Crystal record: V4GaSiC2 (P-6m2)

This crystal was modelled from V4GaGeC2 (P-6m2; itself a constructed crystal) by replacing Ge by Si.

We optimised the atoms and lattice with plane-wave r2SCAN in our DFT code, keeping the symmetry. We then ran RPA@r2SCAN (VASP) on the result. For comparison we relaxed it with the hybrid HSE06 (our DFT code) and PBEsol (our DFT code).

Computing times, on virtual CPUs of a shared AMD EPYC server
Method | k-points | One run
r2SCAN (our DFT code) | 14×14×3 | 49 s on 1 CPU
PBEsol (our DFT code) | 14×14×3 | 31 s on 1 CPU
r2SCAN+SOC (our DFT code) | 14×14×3 | 91 s on 1 CPU
HSE06 (our DFT code) | 11×11×3 | 76 s on 4 CPUs
RPA@r2SCAN (VASP) | n/a | not given
One run is the wall time to compute the 8-atom cell from scratch, at fixed geometry with those k-points, plus any analysis of its bands, orbitals and charges, which differs between methods. The RPA's time for a cell covers about twenty starts of its program, on the primitive cell and several k-meshes, which count as one run.

The formation energy's elemental references include diamond-cubic C. The RPA's numerical error is about 5 meV per atom in a crystal with a clear gap and 15 in one without, or at times three times that, so it doesn't resolve smaller differences. HSE06 tends to make a metal's bands too wide and its moments too large, so a GGA is often nearer to measurement. The density of states is a broadened average over interpolated bands, and can be 20% or more from the value at the Fermi level itself.

Property | Method and value
Formation energy (eV/atom) | r2SCAN gives −0.614, HSE06 gives −0.655, PBEsol gives −0.618, RPA@r2SCAN gives −0.548
Volume per atom (Å³) | r2SCAN gives 11.48, HSE06 gives 11.28, PBEsol gives 11.30
Bulk modulus (GPa) | HSE06 gives 214, PBEsol gives 205
Density of states at E_F (states/eV per atom) | r2SCAN gives 0.49, HSE06 gives 0.32, PBEsol gives 0.49
Shear modulus (GPa) | HSE06 gives 129, PBEsol gives 135
Debye temperature from elasticity (K) | HSE06 gives 683, PBEsol gives 698

It has no band gap in r2SCAN, and the states at the Fermi level are mainly V d. It has none in HSE06 either.

At 0 K, r2SCAN finds no imaginary vibration at the zone centre.

The crystal is hexagonal (P-6m2). Its primitive cell in fractional coordinates:
a, b, c = 2.932, 2.932, 12.34 Å; α, β, γ = 90°, 90°, 120°
C 0.6667 0.3333 0.2562
C 0.6667 0.3333 0.7438
V 0 0 0.3472
V 0 0 0.6528
V 0.3333 0.6667 0.1686
V 0.3333 0.6667 0.8314
Ga 0 0 0
Si 0.3333 0.6667 0.5